Relaxed point defects in Ag2MgGeSe4 (I-4)

Each is one defect in a periodic cell, named by the atoms that it adds and removes. Nearby atoms may have rearranged, and its site needn't be the most stable one. Unless it was free, the lattice is the bulk crystal's, which may come from another functional.

Al in place of one Ge atom (Ag12AlGe5Mg6Se24, charge +1), loosely relaxed in HSE06:
48
Lattice="2.9984 -8.9953 -5.6554 2.9984 8.9953 -5.6554 8.9953 -2.9984 5.6554" pbc="T T T"
Ge 8.943 -0.039 -8.42
Ag 5.604 -2.676 -8.058
Se 4.316 1.39 -7.223
Se 4.476 -4.761 -7.085
Se 7.575 -1.348 -6.997
Ag 3.113 -2.943 -5.791
Mg 5.838 0.02 -5.751
Ag 8.971 -3.124 -5.671
Mg 5.985 -6.089 -5.502
Se 6.814 2.151 -4.55
Se 5.065 3.816 -4.529
Se 10.689 -1.654 -4.333
Se 13.366 -4.357 -4.245
Se 4.65 -1.561 -4.175
Se 4.585 -7.619 -4.051
Se 7.345 -4.41 -4.149
Ge 11.98 -3.005 -2.915
Ge 6.046 -2.94 -2.859
Ag 8.977 -6.057 -2.779
Ag 2.973 -5.887 -2.784
Ag 2.989 -0.007 -2.772
Ag 9.399 -0.301 -2.562
Al 5.96 2.965 -2.414
Se 10.627 -10.328 -1.468
Se 4.68 -4.289 -1.496
Se 10.594 -4.329 -1.535
Se 7.392 -1.54 -1.486
Se 10.545 1.764 -1.545
Se 7.374 -7.702 -1.428
Se 1.406 -1.693 -1.439
Se 7.5 4.362 -1.436
Se 4.535 1.554 -1.288
Mg 3.059 -3.015 -0.051
Mg 9.01 -2.951 -0.072
Ag 11.781 -0.007 -0.146
Mg 9.066 -8.964 -0.003
Ag 6.086 -5.974 -0.022
Ag 0.086 0.051 -0.035
Mg 8.981 3.004 0.062
Ag 5.951 -0.094 0.191
Se 10.401 -7.322 1.408
Se 7.705 -4.564 1.429
Se 10.361 -1.429 1.482
Se 7.677 1.37 1.502
Se 4.256 -1.497 1.583
Ge 9.045 -5.968 2.769
Ag 6.09 -3.003 2.827
Ge 9.028 -0.022 2.829

Al in place of one Ge atom (Ag12AlGe5Mg6Se24, atomic moments summing to 0.7 μB), relaxed in HSE06:
48
Lattice="2.9984 -8.9953 -5.6554 2.9984 8.9953 -5.6554 8.9953 -2.9984 5.6554" pbc="T T T"
Ag 6.025 -3.037 -8.511
Ag 5.952 2.987 -8.411
Se 4.395 -4.644 -7.119
Se 7.619 -1.359 -7.143
Se 4.373 1.333 -7.048
Ag 3.007 -8.969 -5.657
Mg 5.986 -6.04 -5.671
Mg 11.991 -0.005 -5.651
Ag 8.996 2.976 -5.664
Mg 5.96 6.012 -5.664
Ag 3.009 -2.985 -5.635
Ag 9.037 -2.988 -5.642
Mg 6.057 0 -5.638
Se 7.322 -4.39 -4.218
Se 13.36 -4.373 -4.151
Se 4.669 -1.589 -4.166
Se 7.348 1.602 -4.175
Se 4.678 4.418 -4.213
Se 4.639 -7.584 -4.141
Se 10.674 -1.597 -4.132
Ag 9 -5.991 -2.87
Ag 8.954 0.006 -2.868
Ge 6.006 -8.988 -2.827
Ge 5.99 -3.02 -2.832
Ge 12.012 -3.006 -2.782
Ag 3.004 0.026 -2.812
Al 5.994 3.015 -2.818
Ag 8.966 5.989 -2.81
Se 10.589 -10.325 -1.486
Se 7.421 -7.654 -1.486
Se 4.596 -4.329 -1.455
Se 10.582 -4.348 -1.467
Se 7.394 -1.66 -1.481
Se 1.376 -1.633 -1.505
Se 4.575 1.658 -1.468
Se 10.553 1.685 -1.515
Se 7.412 4.361 -1.458
Mg 9.012 -2.989 0.01
Ag 5.987 0.012 -0.039
Ag 11.968 0.089 -0.004
Mg 8.995 3.067 0.004
Se 7.676 1.394 1.437
Se 10.336 -7.398 1.476
Se 7.638 -4.586 1.467
Se 4.341 -1.391 1.461
Se 10.344 -1.37 1.479
Ge 8.989 -5.991 2.803
Ge 8.995 0.021 2.834

Al in place of one Ge atom (Ag12AlGe5Mg6Se24, charge -1), relaxed in HSE06:
48
Lattice="2.9984 -8.9953 -5.6554 2.9984 8.9953 -5.6554 8.9953 -2.9984 5.6554" pbc="T T T"
Ag 6.051 -3.054 -8.504
Ag 5.989 2.996 -8.441
Se 4.395 -4.659 -7.117
Se 7.607 -1.351 -7.135
Se 4.389 1.325 -7.094
Mg 6.001 -6.043 -5.672
Ag 9.008 -3.024 -5.667
Ag 14.984 -2.995 -5.648
Mg 6.045 0.003 -5.646
Ag 3.004 3.037 -5.643
Ag 8.969 2.977 -5.635
Mg 5.958 6.004 -5.647
Se 4.648 -7.601 -4.159
Se 7.318 -4.403 -4.195
Se 13.358 -4.413 -4.152
Se 4.67 -1.609 -4.196
Se 10.672 -1.611 -4.18
Se 7.339 1.563 -4.193
Se 4.685 4.404 -4.216
Ag 9.009 -6.005 -2.858
Ag 8.984 -0.011 -2.857
Ge 6.006 -9.008 -2.829
Ge 5.993 -3.007 -2.827
Ge 12.013 -3.002 -2.826
Ag 3.014 0.011 -2.814
Al 6.004 2.986 -2.838
Ag 8.976 5.962 -2.784
Se 10.594 -10.328 -1.483
Se 7.406 -7.651 -1.485
Se 4.591 -4.322 -1.456
Se 10.587 -4.332 -1.482
Se 7.38 -1.66 -1.463
Se 1.39 -1.642 -1.495
Se 4.562 1.669 -1.479
Se 10.58 1.667 -1.491
Se 7.409 4.323 -1.455
Mg 8.989 -8.999 -0.009
Ag 11.989 -5.991 0.003
Mg 8.989 -2.992 -0.009
Ag 5.961 0.043 -0.017
Mg 8.998 3.042 -0.021
Se 7.682 1.393 1.446
Se 10.331 -7.404 1.472
Se 7.661 -4.604 1.454
Se 4.344 -1.404 1.472
Se 10.331 -1.393 1.459
Ge 8.989 -5.998 2.822
Ge 9.004 0.004 2.822
